Relaxed structures from a DFT study of Au on Si's site in Si3N4 (P63/m)

They can include metastable forms and reference structures, such as a clean host or a free molecule. Learned potentials proposed many of the starting structures, and made any amorphous part.

A periodic cell (AuN96Si71, charge -3), relaxed in DD-r2SCAN (24.8% exact exchange):
168
Lattice="0 -13.1054 0 11.3496 -6.5527 0 -3.7832 6.5527 11.5686" pbc="T T T"
N 8.584 -15.276 0.706
Si 5.353 -14.619 0.74
Si 9.968 -14.264 0.723
N 5.19 -12.888 0.731
N 8.875 -11.175 0.718
N 1.383 -11.122 0.708
Si -0.204 -10.46 0.721
Si 7.333 -10.42 0.72
N -0.016 -8.758 0.727
N 4.791 -8.701 0.718
N 7.567 -8.724 0.709
Si 1.563 -8.08 0.721
Si 9.166 -8.078 0.727
Si 6.195 -7.687 0.717
N 1.314 -6.398 0.697
N 8.995 -6.361 0.71
N 5.171 -4.575 0.683
N 3.772 -2.166 0.682
N 0.938 -2.065 0.692
Si 2.391 -1.143 0.728
Si 3.542 -3.889 0.755
N 2.23 -4.142 1.769
Si 1.221 -5.399 2.126
N 7.635 -4.369 2.07
N 10.375 -17.523 2.168
Si 7.775 -15.775 2.16
N 6.228 -15.036 2.16
N 2.331 -13.287 2.154
N 9.892 -13.335 2.173
Si 5.169 -11.94 2.177
Si 2.206 -11.592 2.16
Si 9.65 -11.623 2.187
N 3.786 -10.906 2.163
N 6.524 -10.874 2.163
Si 3.99 -9.196 2.171
N 2.407 -8.504 2.17
N 9.985 -8.538 2.165
N 6.184 -6.75 2.151
Si 8.965 -5.411 2.156
Si 6.014 -5.01 2.166
N -0.168 -4.397 2.2
Si 0.263 -2.729 2.159
Au 3.605 -4.411 3.255
N 8.591 -15.309 3.616
Si 5.348 -14.607 3.619
Si 9.964 -14.274 3.62
N 5.304 -12.838 3.618
N 8.831 -11.196 3.637
N 1.397 -11.115 3.607
Si -0.184 -10.451 3.606
Si 7.31 -10.411 3.628
N -0.004 -8.744 3.611
N 4.796 -8.69 3.616
N 7.564 -8.715 3.62
Si 9.166 -8.073 3.604
Si 1.568 -8.033 3.613
Si 6.197 -7.66 3.617
N 1.295 -6.344 3.606
N 8.987 -6.349 3.612
N 0.982 -2.143 3.615
N 3.814 -1.997 3.632
Si 2.432 -1.165 3.613
N 5.556 -4.515 3.667
Si 0.218 -2.684 5.048
N -0.957 2.13 5.049
Si 5.166 -11.941 5.058
Si 2.204 -11.594 5.055
N 3.784 -10.907 5.057
N 6.52 -10.875 5.092
Si 3.987 -9.197 5.058
N 2.411 -8.488 5.061
N -1.437 -6.773 5.063
N 6.198 -6.766 5.095
Si 1.325 -5.397 5.092
Si 8.991 -5.417 5.07
Si -1.632 -5.055 5.059
Si 6.075 -5.032 5.112
N -0.076 -4.378 5.06
Si 7.784 -2.666 5.074
N -1.38 -1.977 5.063
N 6.24 -1.927 5.072
N 2.322 -0.186 5.072
N 7.668 -4.37 5.176
N 2.606 -4.416 5.277
N 8.591 -15.268 6.525
N 5.187 -12.896 6.502
N 8.906 -11.164 6.519
N 1.391 -11.118 6.505
Si -0.195 -10.456 6.497
Si 7.348 -10.432 6.525
N -0.01 -8.756 6.497
N 4.791 -8.708 6.512
N 7.57 -8.735 6.542
Si 1.564 -8.069 6.513
Si 9.158 -8.075 6.508
Si -1.371 -7.705 6.513
Si 6.195 -7.702 6.523
N 1.289 -6.391 6.542
N 9 -6.363 6.517
N 5.179 -4.581 6.532
Si 3.556 -3.914 6.491
N 3.78 -2.187 6.539
N 0.985 -2.145 6.511
Si 5.358 -1.523 6.487
Si 2.406 -1.161 6.487
Si 5.159 -11.963 7.947
N 3.794 -10.92 7.941
Si 1.385 -5.404 7.947
Si 0.207 -2.661 7.948
N 6.198 -1.959 7.948
N 2.383 -0.207 7.943
Si 2.214 1.508 7.937
N -1.002 2.151 7.932
N 6.547 -10.936 7.967
Si 3.989 -9.212 7.953
N 2.415 -8.511 7.956
N -1.41 -6.758 7.958
N 6.168 -6.756 7.97
Si -1.58 -5.043 7.95
Si 5.981 -5.033 7.971
N 0.001 -4.367 7.958
N 2.79 -4.412 8
N 7.573 -4.371 7.991
Si 7.774 -2.661 7.956
N -1.378 -1.977 7.964
Si -2.403 1.146 7.958
Si 7.358 -10.445 9.405
N 0 -8.74 9.373
N 4.794 -8.715 9.398
N 7.562 -8.738 9.415
Si 1.579 -8.061 9.404
Si -1.373 -7.704 9.402
Si 6.189 -7.698 9.41
N 1.394 -6.347 9.409
N -2.414 -4.589 9.395
N 5.16 -4.589 9.426
Si 3.574 -3.899 9.413
N 1.004 -2.154 9.397
N 3.775 -2.189 9.403
Si -2.204 -1.506 9.404
Si 5.356 -1.523 9.388
Si 2.408 -1.15 9.387
N -2.386 0.204 9.402
N 5.186 0.197 9.392
N 1.392 1.97 9.368
Si -0.193 2.65 9.376
N -2.775 4.396 9.399
Si 5.157 -11.965 10.84
N 6.558 -10.955 10.844
N 3.792 -10.925 10.808
Si 3.985 -9.216 10.843
N 2.415 -8.504 10.846
N -1.396 -6.748 10.835
Si -1.578 -5.04 10.839
N 0 -4.362 10.841
Si 0.208 -2.655 10.844
Si 7.765 -2.646 10.845
N -1.374 -1.967 10.846
N 6.173 -1.985 10.828
N 2.387 -0.203 10.828
Si 2.199 1.518 10.826
N -0.97 2.134 10.786
N 6.159 -6.757 10.853
Si 1.371 -5.404 10.851
Si 5.99 -5.036 10.868
N 2.749 -4.369 10.852
N 7.575 -4.361 10.873
Si -2.382 1.162 10.863

A periodic cell (AuN96Si71, charge -1), relaxed in r2SCAN:
168
Lattice="0 -13.173 0 11.4081 -6.5865 0 -3.8027 6.5865 11.6245" pbc="T T T"
N 8.695 -15.399 0.699
Si 5.414 -14.723 0.716
Si 10.042 -14.337 0.719
N 5.19 -12.982 0.728
N 1.38 -11.173 0.713
N 8.962 -11.211 0.727
Si -0.212 -10.499 0.728
Si 7.374 -10.504 0.732
N 0.013 -8.789 0.73
N 4.818 -8.753 0.721
N 7.583 -8.784 0.723
Si 1.596 -8.116 0.717
Si 9.174 -8.117 0.733
Si 6.213 -7.729 0.726
N 1.358 -6.404 0.698
N 9.021 -6.394 0.734
N 5.17 -4.642 0.712
Si 3.588 -3.931 0.708
N 1.011 -2.192 0.748
N 3.798 -2.215 0.677
Si 2.425 -1.168 0.736
N 6.313 -15.286 1.983
N 2.78 -4.544 2.124
N 10.411 -17.61 2.182
Si 7.844 -15.88 2.153
N 9.996 -13.387 2.177
N 2.32 -13.346 2.154
Si 5.159 -12.047 2.2
Si 9.789 -11.668 2.184
Si 2.206 -11.629 2.167
N 3.794 -10.961 2.153
N 6.568 -11.005 2.181
Si 4.014 -9.258 2.174
N 9.986 -8.589 2.18
N 2.437 -8.535 2.174
N 6.181 -6.776 2.184
Si 1.336 -5.469 2.153
Si 9.009 -5.459 2.192
Si 6.03 -5.033 2.167
N -0.026 -4.404 2.177
N 7.641 -4.433 2.2
Si 0.164 -2.687 2.179
N 3.447 -2.302 3.383
N 8.687 -15.408 3.62
Si 10.034 -14.34 3.63
N 1.384 -11.182 3.632
N 8.955 -11.221 3.64
Si -0.206 -10.498 3.632
Si 7.365 -10.512 3.641
N 0.014 -8.785 3.631
N 4.819 -8.758 3.629
N 7.586 -8.79 3.638
Si 1.595 -8.101 3.626
Si 9.18 -8.13 3.646
Si 6.217 -7.737 3.627
N 1.367 -6.384 3.628
N 9.038 -6.407 3.645
N 5.161 -4.568 3.638
Si 3.503 -3.982 3.581
N 0.877 -2.128 3.64
Si 2.282 -1.125 3.592
N 5.075 -12.862 3.681
Au 5.267 -1.776 3.918
Si 5.152 -11.991 5.115
Si 2.209 -11.644 5.085
N 6.571 -10.979 5.111
N 3.778 -10.937 5.135
Si 4.012 -9.241 5.088
N 2.444 -8.515 5.073
N -1.414 -6.81 5.098
N 6.192 -6.781 5.079
Si 1.352 -5.438 5.084
Si 8.998 -5.444 5.085
Si -1.615 -5.085 5.092
Si 6.027 -5.053 5.084
N -0.024 -4.397 5.089
N 2.776 -4.449 5.084
N 7.622 -4.395 5.085
Si 0.17 -2.679 5.101
Si 7.957 -2.688 5.131
N -1.416 -1.997 5.112
N 2.354 -0.201 5.066
N -1.008 2.166 5.086
N 6.619 -14.891 5.362
N 1.373 -11.205 6.541
N 8.969 -11.209 6.549
Si -0.207 -10.494 6.541
N 0.046 -8.783 6.53
N 4.821 -8.744 6.539
Si 1.616 -8.092 6.528
Si 6.219 -7.73 6.539
N 1.393 -6.374 6.541
N 9.014 -6.384 6.542
N 5.193 -4.608 6.536
Si 3.609 -3.906 6.518
N 1.036 -2.184 6.53
N 3.869 -2.185 6.484
Si 2.448 -1.155 6.508
N 8.787 -15.468 6.617
N 5.158 -12.923 6.587
Si 7.385 -10.496 6.554
N 7.593 -8.776 6.56
Si 9.18 -8.108 6.555
Si -1.331 -7.751 6.563
Si 5.488 -1.445 6.592
Si 5.17 -11.995 8.026
N 3.793 -10.958 8.02
N 6.582 -10.988 8.012
Si 4.017 -9.248 7.994
N 2.444 -8.532 7.975
N -1.397 -6.788 8.006
N 6.197 -6.785 7.993
Si 1.382 -5.418 7.988
Si -1.59 -5.066 7.997
Si 6.02 -5.061 7.996
N 0 -4.381 7.986
N 2.791 -4.396 7.976
N 7.61 -4.393 8.004
Si 0.22 -2.667 7.988
Si 7.851 -2.68 8.017
N -1.369 -1.967 7.994
N 2.405 -0.212 7.975
Si -2.416 1.155 7.99
Si 2.212 1.517 7.987
N -1.003 2.155 7.992
N 6.275 -1.94 8.055
N 0.008 -8.785 9.422
N 4.833 -8.763 9.44
Si 1.598 -8.095 9.423
Si 6.227 -7.741 9.445
N 1.405 -6.37 9.434
N -2.425 -4.614 9.447
N 5.174 -4.618 9.445
Si 3.592 -3.91 9.441
N 1.028 -2.174 9.44
N 3.813 -2.194 9.431
Si -2.207 -1.52 9.446
Si 2.431 -1.153 9.435
N -2.401 0.201 9.436
N 1.376 1.96 9.44
Si -0.206 2.669 9.44
Si 7.398 -10.498 9.457
N 7.611 -8.781 9.454
Si -1.372 -7.744 9.459
Si 5.406 -1.51 9.474
N 5.201 0.213 9.47
N -2.766 4.4 9.479
N 2.439 -8.537 10.847
Si 5.18 -12.013 10.918
N 3.802 -10.973 10.91
N 6.593 -11.008 10.904
Si 4.013 -9.251 10.899
N -1.414 -6.794 10.906
N 6.198 -6.791 10.896
Si 1.378 -5.444 10.907
Si -1.589 -5.068 10.9
Si 6.005 -5.07 10.902
N 0.002 -4.391 10.888
N 2.778 -4.411 10.892
N 7.597 -4.393 10.9
Si 0.218 -2.678 10.893
Si 7.816 -2.678 10.917
N -1.363 -1.967 10.891
N 6.226 -1.979 10.922
N 2.403 -0.206 10.889
Si -2.434 1.148 10.886
Si 2.215 1.52 10.893
N -1.024 2.156 10.881

A periodic cell (AuN96Si71, charge -2, net moment 1 μB), relaxed in r2SCAN:
168
Lattice="0 -13.173 0 11.4081 -6.5865 0 -3.8027 6.5865 11.6245" pbc="T T T"
N 8.63 -15.347 0.713
Si 5.383 -14.693 0.739
Si 10.026 -14.331 0.726
N 5.21 -12.958 0.739
N 1.388 -11.181 0.71
N 8.937 -11.221 0.728
Si -0.207 -10.514 0.721
Si 7.376 -10.48 0.734
N -0.017 -8.806 0.73
N 7.601 -8.771 0.72
N 4.815 -8.747 0.723
Si 1.568 -8.125 0.716
Si 9.2 -8.113 0.726
Si 6.222 -7.728 0.724
N 1.295 -6.437 0.683
N 9.035 -6.391 0.716
N 5.185 -4.611 0.715
Si 3.568 -3.912 0.689
N 3.791 -2.182 0.688
N 0.965 -2.115 0.718
Si 2.404 -1.151 0.728
N 2.397 -4.321 1.783
Si 1.24 -5.445 2.126
N 7.682 -4.388 2.093
N 10.431 -17.612 2.178
Si 7.828 -15.851 2.171
N 6.264 -15.116 2.171
N 2.346 -13.352 2.164
N 9.965 -13.391 2.184
Si 5.188 -11.999 2.185
Si 9.729 -11.67 2.198
Si 2.215 -11.64 2.168
N 3.804 -10.96 2.176
N 6.561 -10.947 2.182
Si 4.009 -9.241 2.18
N 10.019 -8.565 2.179
N 2.421 -8.543 2.175
N 6.208 -6.781 2.168
Si 9.021 -5.439 2.169
Si 6.073 -5.035 2.178
N -0.128 -4.398 2.205
Si 0.21 -2.702 2.177
Au 3.587 -4.089 3.424
N 8.637 -15.375 3.635
Si 5.424 -14.664 3.635
Si 10.021 -14.339 3.637
N 5.29 -12.916 3.639
N 1.403 -11.174 3.625
N 8.895 -11.241 3.649
Si -0.184 -10.498 3.622
Si 7.355 -10.47 3.647
N 0.002 -8.781 3.628
N 7.596 -8.763 3.641
N 4.816 -8.731 3.634
Si 1.585 -8.074 3.63
Si 9.198 -8.108 3.632
Si 6.224 -7.703 3.639
N 1.353 -6.366 3.621
N 9.028 -6.38 3.63
N 0.993 -2.155 3.629
N 3.841 -1.992 3.628
Si 2.408 -1.138 3.626
N 5.552 -4.531 3.673
Si 5.189 -12 5.092
Si 2.218 -11.644 5.082
N 3.805 -10.961 5.084
N 6.561 -10.948 5.112
Si 4.008 -9.241 5.086
N 2.424 -8.534 5.087
N -1.435 -6.803 5.087
N 6.221 -6.792 5.116
Si 1.325 -5.432 5.127
Si 9.034 -5.442 5.093
Si -1.64 -5.078 5.085
Si 6.098 -5.05 5.135
N -0.074 -4.4 5.078
Si 0.215 -2.698 5.081
Si 7.834 -2.678 5.101
N -1.385 -1.984 5.085
N 6.271 -1.94 5.096
N 2.354 -0.185 5.092
N -0.967 2.146 5.067
N 7.7 -4.39 5.19
N 2.598 -4.434 5.356
N 5.213 -12.964 6.536
N 1.397 -11.182 6.537
Si -0.197 -10.511 6.521
N -0.009 -8.803 6.527
N 4.818 -8.752 6.544
Si 1.573 -8.114 6.548
Si 9.204 -8.117 6.539
Si -1.375 -7.742 6.546
N 9.042 -6.396 6.542
N 0.99 -2.148 6.542
Si 5.389 -1.528 6.528
Si 2.42 -1.165 6.526
N 8.635 -15.342 6.557
N 8.954 -11.218 6.55
Si 7.387 -10.488 6.556
N 7.607 -8.779 6.566
Si 6.226 -7.738 6.553
N 1.296 -6.428 6.579
N 5.205 -4.599 6.566
Si 3.578 -3.935 6.56
N 3.802 -2.198 6.56
Si 5.185 -12.023 7.99
N 3.813 -10.976 7.983
N 6.58 -10.995 8.004
Si 4.011 -9.259 7.993
N 2.428 -8.558 7.996
N -1.417 -6.791 7.998
N 6.198 -6.789 8.008
Si 1.392 -5.433 7.993
Si -1.588 -5.067 7.99
Si 6.015 -5.058 8.013
N 0.003 -4.388 7.994
N 7.614 -4.392 8.025
Si 0.209 -2.673 7.989
Si 7.818 -2.674 7.997
N -1.385 -1.988 7.999
N 6.233 -1.967 7.991
N 2.398 -0.207 7.985
Si -2.417 1.15 7.988
Si 2.226 1.517 7.981
N -1.009 2.16 7.957
N 2.805 -4.436 8.06
N 0 -8.785 9.418
N 4.819 -8.761 9.445
Si 1.588 -8.103 9.449
Si -1.381 -7.743 9.446
N -2.427 -4.613 9.441
N 1.012 -2.165 9.444
Si -2.217 -1.519 9.444
Si 5.388 -1.528 9.439
Si 2.422 -1.155 9.438
N -2.4 0.2 9.435
N 5.21 0.199 9.441
N 1.395 1.979 9.421
Si -0.197 2.665 9.4
N -2.788 4.417 9.45
Si 7.395 -10.5 9.45
N 7.599 -8.784 9.459
Si 6.22 -7.738 9.455
N 1.4 -6.382 9.46
N 5.189 -4.609 9.474
Si 3.596 -3.919 9.475
N 3.798 -2.199 9.455
N -0.988 2.146 10.811
Si 5.178 -12.023 10.894
N 3.803 -10.979 10.874
N 6.588 -11.012 10.896
Si 4.007 -9.261 10.897
N 2.425 -8.551 10.902
N -1.412 -6.786 10.891
N 6.187 -6.79 10.903
Si 1.378 -5.432 10.906
Si -1.587 -5.065 10.89
Si 6.02 -5.064 10.92
N 0.001 -4.386 10.896
N 2.768 -4.399 10.918
N 7.613 -4.386 10.921
Si 0.208 -2.67 10.896
Si 7.81 -2.668 10.902
N -1.38 -1.978 10.894
N 6.215 -1.987 10.89
N 2.395 -0.203 10.887
Si -2.405 1.158 10.897
Si 2.204 1.524 10.89

A periodic cell (AuN96Si71, charge -3), relaxed in r2SCAN:
168
Lattice="0 -13.173 0 11.4081 -6.5865 0 -3.8027 6.5865 11.6245" pbc="T T T"
N 8.629 -15.361 0.71
Si 5.381 -14.694 0.745
Si 10.017 -14.34 0.726
N 5.22 -12.953 0.735
N 1.391 -11.176 0.711
N 8.913 -11.244 0.718
Si -0.203 -10.51 0.725
Si 7.37 -10.473 0.721
N -0.012 -8.798 0.732
N 7.616 -8.771 0.712
N 4.82 -8.744 0.722
Si 1.578 -8.119 0.728
Si 9.231 -8.129 0.74
Si 6.236 -7.731 0.719
N 1.35 -6.422 0.713
N 9.048 -6.398 0.716
N 5.203 -4.598 0.692
N 3.789 -2.168 0.692
N 0.935 -2.04 0.674
Si 2.403 -1.135 0.724
Si 3.551 -3.898 0.803
N 2.125 -4.061 1.776
Si 1.213 -5.429 2.146
N 7.674 -4.396 2.098
N 10.429 -17.611 2.179
Si 7.816 -15.858 2.172
N 6.26 -15.116 2.173
N 2.346 -13.35 2.166
N 9.934 -13.413 2.183
Si 5.195 -11.999 2.188
Si 9.68 -11.694 2.199
Si 2.217 -11.648 2.173
N 3.806 -10.96 2.175
N 6.557 -10.929 2.173
Si 4.015 -9.242 2.182
N 10.065 -8.6 2.172
N 2.423 -8.55 2.183
N 6.225 -6.791 2.16
Si 9.017 -5.444 2.169
Si 6.053 -5.047 2.172
N -0.193 -4.444 2.223
Si 0.339 -2.794 2.155
Au 3.568 -4.387 3.201
N 8.634 -15.389 3.635
Si 5.376 -14.677 3.636
Si 10.014 -14.35 3.638
N 5.332 -12.902 3.636
N 1.401 -11.172 3.628
Si -0.188 -10.506 3.628
Si 7.347 -10.465 3.647
N -0.004 -8.791 3.631
N 7.613 -8.764 3.635
N 4.825 -8.734 3.635
Si 1.577 -8.079 3.633
Si 9.233 -8.126 3.608
Si 6.239 -7.706 3.634
N 1.303 -6.382 3.627
N 9.042 -6.39 3.628
N 0.996 -2.151 3.639
Si 2.445 -1.164 3.633
N 8.867 -11.265 3.659
N 5.515 -4.572 3.669
N 3.834 -2.007 3.653
Si 5.191 -12 5.084
Si 2.213 -11.651 5.083
N 3.802 -10.962 5.084
N 6.55 -10.928 5.118
Si 4.01 -9.243 5.084
N 2.425 -8.532 5.088
N -1.441 -6.808 5.087
N 6.231 -6.804 5.117
Si 1.34 -5.428 5.118
Si 9.029 -5.448 5.09
Si -1.635 -5.081 5.083
Si 6.087 -5.063 5.122
N -0.068 -4.401 5.087
Si 0.22 -2.694 5.07
Si 7.821 -2.684 5.095
N -1.384 -1.989 5.089
N 6.269 -1.941 5.093
N 2.335 -0.183 5.1
N -0.971 2.143 5.079
N 7.689 -4.398 5.173
N 2.651 -4.463 5.276
N 5.214 -12.964 6.533
N 1.395 -11.175 6.541
N 8.953 -11.221 6.549
Si -0.2 -10.511 6.536
N -0.01 -8.802 6.532
N 4.816 -8.751 6.545
Si 1.572 -8.111 6.548
Si 9.206 -8.115 6.538
Si -1.38 -7.746 6.543
N 9.043 -6.393 6.549
Si 3.575 -3.939 6.516
N 0.994 -2.16 6.543
Si 5.384 -1.533 6.516
Si 2.419 -1.167 6.519
N 8.635 -15.352 6.551
Si 7.388 -10.486 6.556
N 7.611 -8.78 6.574
Si 6.229 -7.742 6.554
N 1.298 -6.424 6.576
N 5.205 -4.606 6.558
N 3.798 -2.202 6.564
Si 5.186 -12.025 7.986
N 3.813 -10.976 7.982
N 6.581 -10.993 8.006
Si 4.01 -9.259 7.992
N 2.428 -8.555 7.997
N -1.418 -6.793 7.993
N 6.201 -6.791 8.008
Si 1.391 -5.433 7.988
Si -1.588 -5.069 7.988
Si 6.012 -5.059 8.005
N 0 -4.39 7.998
N 2.803 -4.436 8.031
N 7.613 -4.393 8.024
Si 0.209 -2.674 7.986
Si 7.813 -2.674 7.99
N -1.383 -1.981 8.002
N 6.229 -1.97 7.983
N 2.395 -0.207 7.982
Si -2.415 1.153 8
Si 2.224 1.516 7.979
N -1.006 2.162 7.983
N 0 -8.786 9.425
N 4.82 -8.759 9.444
Si -1.379 -7.743 9.445
N -2.426 -4.609 9.439
N 1.009 -2.163 9.442
N 3.793 -2.201 9.442
Si 5.382 -1.532 9.432
Si 2.421 -1.155 9.432
N 5.216 0.198 9.437
N 1.399 1.979 9.419
Si -0.193 2.661 9.44
N -2.789 4.421 9.436
Si 7.397 -10.497 9.451
N 7.602 -8.781 9.461
Si 1.588 -8.103 9.453
Si 6.223 -7.737 9.456
N 1.402 -6.381 9.456
N 5.186 -4.615 9.468
Si 3.592 -3.92 9.454
Si -2.214 -1.511 9.451
N -2.396 0.209 9.454
Si 5.188 -12.031 10.895
N 3.815 -10.985 10.865
N 6.594 -11.01 10.897
Si 4.006 -9.267 10.896
N 2.429 -8.548 10.901
N -1.396 -6.774 10.88
N 6.196 -6.791 10.906
Si 1.378 -5.43 10.904
Si -1.585 -5.059 10.889
Si 6.022 -5.061 10.92
N 0.002 -4.38 10.895
N 2.761 -4.389 10.901
N 7.616 -4.379 10.93
Si 0.212 -2.666 10.898
Si 7.804 -2.65 10.89
N -1.378 -1.974 10.9
N 6.202 -2 10.874
N 2.402 -0.206 10.881
Si -2.39 1.175 10.922
Si 2.212 1.524 10.883
N -0.967 2.144 10.865
